Relaxed point defects in CdCa3O4 (P4/mmm)

Each is one defect in a periodic cell, named by the atoms that it adds and removes. Nearby atoms may have rearranged, and its site needn't be the most stable one. Unless it was free, the lattice is the bulk crystal's, which may come from another functional.

N in place of one O atom (Ca24Cd8NO31, charge +1, atomic moments summing to 1.6 μB), loosely relaxed in r2SCAN+rVV10:
64
Lattice="-6.7332 -6.7332 0 6.7332 -6.7332 0 0 -6.7332 9.4762" pbc="T T T"
Cd 3.391 -10.072 0.003
Cd -3.342 -6.763 0.004
O 0.014 -13.455 2.334
Ca -1.685 -11.786 2.328
O 0.012 -10.114 2.336
Ca -5.048 -8.423 2.331
Ca -1.681 -8.42 2.327
Ca 1.686 -8.414 2.33
Ca 5.052 -8.414 2.327
O -0.001 -6.738 2.349
Ca -1.678 -5.053 2.332
Ca 1.682 -5.052 2.32
O -0.001 -3.365 2.349
Ca 1.705 -11.783 2.421
O -3.364 -10.102 2.352
O 3.372 -10.098 2.357
O -3.363 -6.738 2.355
O 3.369 -6.734 2.352
Ca -0.005 -13.469 4.742
O -1.686 -11.783 4.733
Ca -3.371 -10.101 4.724
Ca -0.001 -10.1 4.743
Ca 3.368 -10.095 4.744
O -5.052 -8.416 4.734
O -1.687 -8.428 4.734
O 1.681 -8.416 4.734
O 5.048 -8.413 4.734
Ca -3.361 -6.739 4.744
Ca -0.012 -6.741 4.721
Ca 3.368 -6.737 4.723
O 1.677 -5.054 4.71
O -1.686 -5.049 4.734
Ca -0.006 -3.363 4.722
O 1.684 -11.786 4.756
Ca -5.077 -11.784 7.045
O -0.011 -16.831 7.109
Ca -1.691 -15.146 7.14
Ca 1.675 -15.148 7.137
O -3.386 -13.455 7.131
O -0.006 -13.468 7.113
O 3.361 -13.472 7.117
Ca -1.686 -11.787 7.139
Ca 1.679 -11.784 7.146
Ca 5.039 -11.786 7.136
O -3.384 -10.115 7.13
O -0.009 -10.102 7.115
O 3.363 -10.098 7.117
Ca -1.69 -8.419 7.14
Ca 1.675 -8.423 7.137
O -0.009 -6.738 7.111
O -1.659 -18.518 9.472
Cd -0.03 -16.805 9.462
O -1.685 -15.152 9.471
O 1.681 -15.178 9.472
O -5.052 -15.124 9.472
Cd 0 -13.462 9.47
Cd 3.361 -13.462 9.47
N -5.052 -11.781 9.47
O -1.713 -11.784 9.471
O 1.681 -11.785 9.471
Cd 0.001 -10.107 9.471
Cd 3.36 -10.107 9.47
O -1.687 -8.42 9.472
Cd -0.03 -6.763 9.462

N in place of one O atom (Ca24Cd8NO31, charge +3, atomic moments summing to 1.6 μB), loosely relaxed in r2SCAN+rVV10:
64
Lattice="-6.7332 -6.7332 0 6.7332 -6.7332 0 0 -6.7332 9.4762" pbc="T T T"
N 0.454 -13.042 1.56
Ca -1.718 -11.689 2.299
O -3.339 -10.073 2.318
O 0.063 -10.114 2.313
O 3.422 -10.044 2.327
Ca -4.954 -8.454 2.3
Ca 5.001 -8.466 2.31
Ca -1.651 -8.386 2.314
Ca 1.704 -8.361 2.304
O -3.376 -6.674 2.312
O 0.021 -6.712 2.293
O 3.419 -6.704 2.315
Ca -1.629 -5.029 2.303
Ca 1.701 -5.033 2.302
O 0.03 -3.314 2.315
Ca 1.89 -11.576 2.541
O -0.089 -13.545 2.606
O -1.646 -15.111 4.734
Ca -3.331 -13.449 4.695
O -5.024 -11.755 4.706
O -1.656 -11.77 4.709
Ca -6.717 -10.063 4.696
Ca -3.343 -10.075 4.707
Ca 0.007 -10.078 4.738
O -5.037 -8.387 4.708
O -1.67 -8.401 4.691
O 1.712 -8.406 4.692
Ca -3.346 -6.722 4.736
Ca 0.018 -6.715 4.654
O -1.671 -5.02 4.692
O 1.709 -11.755 4.761
Ca 3.425 -10.043 4.776
Ca 0.024 -13.441 4.92
Ca -5.031 -11.763 6.98
Ca -1.706 -8.438 7.05
O 0.024 -6.708 6.956
O 0.041 -16.846 7.144
Ca 1.704 -15.145 7.145
O 3.389 -13.46 7.109
O -3.382 -13.424 7.144
Ca -1.68 -11.761 7.145
Ca 5.052 -11.75 7.081
O -3.38 -10.113 7.104
O 0.006 -10.076 7.11
O 3.391 -10.074 7.108
Ca 1.715 -8.413 7.08
Ca -1.67 -15.135 7.15
O 0.011 -13.453 7.187
Ca 1.708 -11.757 7.157
Cd -0.138 -6.871 9.059
O -1.592 -18.522 9.43
O -5.054 -15.065 9.429
Cd 3.366 -13.435 9.446
Cd 0.031 -10.1 9.447
Cd 3.371 -10.095 9.43
Cd -3.279 -10.01 9.427
O -1.675 -8.405 9.441
Cd -0.059 -16.756 9.464
O 1.72 -15.25 9.464
O -1.677 -15.144 9.47
Cd -3.292 -13.528 9.464
Cd 0.026 -13.439 9.467
O 1.706 -11.761 9.466
O -1.787 -11.746 9.463

N in place of one O atom (Ca24Cd8NO31, atomic moments summing to 0.7 μB), relaxed in r2SCAN+rVV10:
64
Lattice="-6.7332 -6.7332 0 6.7332 -6.7332 0 0 -6.7332 9.4762" pbc="T T T"
Cd -3.374 -6.744 0
Ca -1.689 -11.795 2.318
Ca -5.056 -8.429 2.32
Ca -1.689 -8.425 2.319
Ca 1.677 -8.431 2.315
Ca 5.043 -8.422 2.318
Ca -1.691 -5.061 2.319
Ca 1.676 -5.057 2.316
O -0.004 -13.476 2.375
Ca 1.683 -11.799 2.385
O -3.371 -10.109 2.363
O -0.001 -10.117 2.361
O 3.361 -10.111 2.371
O -3.371 -6.746 2.381
O -0.005 -6.743 2.362
O 3.358 -6.742 2.363
O -0.009 -3.375 2.362
Ca -0.017 -13.48 4.733
O -1.691 -11.787 4.729
O 1.674 -11.794 4.723
Ca -3.372 -10.102 4.724
Ca -0.009 -10.102 4.734
Ca 3.359 -10.103 4.736
Ca 6.719 -10.099 4.722
O -5.058 -8.421 4.728
O -1.689 -8.428 4.727
O 1.676 -8.421 4.728
O 5.036 -8.423 4.728
Ca -3.366 -6.747 4.735
Ca -0.016 -6.747 4.723
Ca 3.363 -6.742 4.725
O -1.692 -5.055 4.728
O 1.673 -5.057 4.734
O -0.015 -16.835 7.075
Ca -1.694 -15.153 7.137
Ca 1.671 -15.153 7.136
O -3.385 -13.464 7.097
O -0.012 -13.469 7.093
O 3.356 -13.472 7.094
Ca -5.068 -11.78 7.073
Ca -1.698 -11.787 7.14
Ca 1.674 -11.786 7.139
Ca 5.039 -11.788 7.137
O -3.379 -10.103 7.082
O -0.012 -10.105 7.094
O 3.356 -10.102 7.094
Ca -1.694 -8.422 7.137
Ca 1.671 -8.419 7.14
O -0.01 -6.735 7.085
Cd -0.011 -16.835 9.456
O -1.691 -15.157 9.466
O 1.674 -15.135 9.464
Cd -0.007 -13.469 9.464
Cd 3.356 -13.469 9.464
N -5.061 -11.79 9.466
O -1.671 -11.791 9.467
O 1.674 -11.79 9.466
O 5.018 -11.789 9.466
Cd -3.378 -10.106 9.465
Cd -0.008 -10.11 9.466
Cd 3.356 -10.11 9.466
O -1.692 -8.423 9.465
O 1.676 -8.445 9.467
Cd -0.009 -6.742 9.465

N in place of one O atom (Ca24Cd8NO31, charge +2, atomic moments summing to 0.7 μB), loosely relaxed in r2SCAN+rVV10:
64
Lattice="-6.7332 -6.7332 0 6.7332 -6.7332 0 0 -6.7332 9.4762" pbc="T T T"
Cd -0.074 -10.044 0.007
Cd -3.312 -6.809 0.012
N 0.567 -12.946 1.411
Ca -1.678 -11.713 2.285
O 0.053 -10.085 2.339
O 3.436 -10.032 2.318
Ca -4.976 -8.408 2.287
Ca -1.651 -8.389 2.328
Ca 1.707 -8.37 2.307
Ca 5.052 -8.413 2.296
O -3.334 -6.687 2.349
O 0.029 -6.707 2.312
O 3.41 -6.702 2.318
Ca -1.633 -5.027 2.308
Ca 1.711 -5.021 2.312
O 0.032 -3.318 2.318
O -3.337 -10.071 2.36
O -0.022 -13.473 2.533
Ca 1.871 -11.604 2.588
O -1.644 -15.112 4.728
Ca -3.328 -13.448 4.693
O -5.035 -11.768 4.726
O -1.663 -11.766 4.722
Ca -6.712 -10.062 4.692
Ca -3.353 -10.084 4.701
Ca 0.009 -10.077 4.741
O -5.032 -8.392 4.722
O -1.674 -8.411 4.714
O 1.712 -8.399 4.699
Ca -3.339 -6.725 4.743
Ca 0.006 -6.724 4.652
O -1.666 -5.016 4.7
Ca 0.027 -13.437 4.845
O 1.717 -11.752 4.819
Ca 3.422 -10.042 4.754
Ca -5.042 -11.772 6.999
O 0.004 -6.727 6.959
O 0.032 -16.856 7.144
Ca -1.671 -15.133 7.146
Ca 1.69 -15.15 7.141
O 0.008 -13.458 7.149
O 3.381 -13.47 7.116
O -3.394 -13.431 7.143
Ca -1.683 -11.777 7.142
Ca 5.034 -11.747 7.086
O -3.392 -10.125 7.113
O -0.005 -10.084 7.115
O 3.392 -10.071 7.064
Ca -1.714 -8.446 7.063
Ca 1.716 -8.429 7.087
Ca 1.701 -11.762 7.163
Cd -0.143 -6.86 9.063
O -1.719 -18.427 9.419
O -4.958 -15.182 9.418
Cd 3.366 -10.099 9.437
Cd -3.29 -10.021 9.446
O -1.691 -8.424 9.424
O 1.703 -15.26 9.462
O -1.643 -15.111 9.471
Cd 0.017 -13.447 9.464
Cd 3.366 -13.431 9.453
O -1.801 -11.764 9.462
O 1.664 -11.797 9.474
Cd 0.035 -10.094 9.453

N in place of one O atom (Ca48Cd16NO63, charge -1), relaxed in r2SCAN+rVV10:
128
Lattice="6.7332 6.7332 -9.4762 6.7332 -6.7332 -9.4762 -6.7332 6.7332 -9.4762" pbc="T T T"
O 6.721 6.721 -26.014
O 5.05 5.05 -23.691
O 8.416 5.047 -23.676
Ca 6.733 6.732 -23.681
O 5.047 8.416 -23.676
O 3.379 3.379 -21.368
Ca 1.683 1.684 -21.311
Ca 5.04 1.683 -21.284
Ca 8.416 1.683 -21.279
O 6.736 3.367 -21.327
O 10.097 3.367 -21.327
Ca 1.683 5.039 -21.284
Ca 5.04 5.04 -21.279
Ca 8.416 5.045 -21.276
O 3.367 6.736 -21.328
O 6.73 6.731 -21.307
Ca 1.683 8.417 -21.279
Ca 5.045 8.416 -21.276
O 3.367 10.097 -21.328
Cd 6.726 0.002 -18.952
Cd 10.106 0.002 -18.952
Cd 0.061 0.06 -18.952
Cd 3.307 0.06 -18.952
N 1.684 1.684 -18.953
O 5.107 1.684 -18.952
O 8.416 1.683 -18.952
O 11.726 1.683 -18.953
Cd 0.06 3.307 -18.952
Cd 3.307 3.307 -18.952
Cd 6.726 3.364 -18.952
O 5.027 5.027 -18.952
O 8.416 5.046 -18.952
O 1.684 5.108 -18.952
Cd 0.002 6.727 -18.952
Cd 3.364 6.727 -18.952
Cd 6.725 6.725 -18.952
O 1.683 8.417 -18.952
O 5.045 8.416 -18.952
Cd 0.002 10.106 -18.952
O 1.683 11.726 -18.953
O 6.736 -0.001 -16.578
O 10.097 -0.001 -16.578
Ca 1.684 1.683 -16.594
Ca 5.04 1.684 -16.621
Ca 8.417 1.683 -16.626
O 6.736 3.367 -16.578
O 10.097 3.367 -16.578
Ca 1.683 5.04 -16.621
Ca 5.04 5.04 -16.626
Ca 8.417 5.045 -16.629
O -0.001 6.736 -16.577
O 3.368 6.736 -16.577
O 6.731 6.731 -16.598
Ca 1.683 8.417 -16.626
Ca 5.045 8.417 -16.628
O -0.001 10.097 -16.577
O 3.367 10.097 -16.577
O 3.38 -0.013 -16.537
O -0.012 3.379 -16.537
O 3.379 3.379 -16.537
O 5.05 -1.683 -14.214
O 8.416 -1.68 -14.23
Ca 3.367 -0.001 -14.205
Ca 6.732 -0.001 -14.214
Ca 10.101 -0.001 -14.215
O 1.683 1.683 -14.165
O 5.053 1.683 -14.2
O 8.416 1.683 -14.215
Ca -0.001 3.367 -14.205
Ca 3.367 3.367 -14.205
Ca 6.732 3.368 -14.214
O -1.684 5.05 -14.214
O 5.05 5.05 -14.214
O 8.416 5.047 -14.229
O 1.683 5.053 -14.199
Ca -0.001 6.732 -14.214
Ca 3.368 6.732 -14.214
Ca 6.732 6.733 -14.223
O -1.681 8.417 -14.229
O 1.683 8.416 -14.214
O 5.047 8.417 -14.229
Ca -0.001 10.101 -14.214
O 6.72 -3.354 -11.892
O 6.732 0.002 -11.851
O 6.732 3.364 -11.851
O -3.355 6.72 -11.892
O 0.002 6.732 -11.851
O 3.363 6.732 -11.85
O 6.72 6.72 -11.891
Ca 5.06 -5.05 -11.808
Ca 5.059 -1.693 -11.803
O 3.368 -0.003 -11.83
Ca 1.683 1.684 -11.788
Ca 5.054 1.683 -11.8
O -0.003 3.369 -11.83
O 3.369 3.369 -11.83
Ca -5.05 5.059 -11.808
Ca -1.694 5.06 -11.803
Ca 1.683 5.054 -11.8
Ca 5.06 5.06 -11.802
Cd 3.373 -3.369 -9.476
O 5.073 -1.707 -9.476
Cd 3.374 -0.009 -9.476
O 1.683 1.683 -9.476
O 5.054 1.683 -9.476
Cd -3.369 3.373 -9.476
Cd -0.009 3.374 -9.476
Cd 3.374 3.374 -9.476
O -1.707 5.073 -9.476
O 1.683 5.054 -9.476
O 5.072 5.072 -9.476
Ca 1.684 1.683 -7.165
Ca 5.055 1.683 -7.153
Ca 1.683 5.055 -7.153
Ca 5.06 5.06 -7.15
Ca 5.06 -5.05 -7.145
Ca 5.06 -1.693 -7.15
O 3.369 -0.003 -7.122
O -0.002 3.369 -7.122
O 3.369 3.369 -7.122
Ca -5.05 5.06 -7.145
Ca -1.693 5.059 -7.15
O 1.683 1.683 -4.787
Ca 3.368 -3.366 -4.738
Ca 3.367 -0.001 -4.747
Ca -3.366 3.368 -4.738
Ca -0.001 3.367 -4.747
Ca 3.367 3.367 -4.747
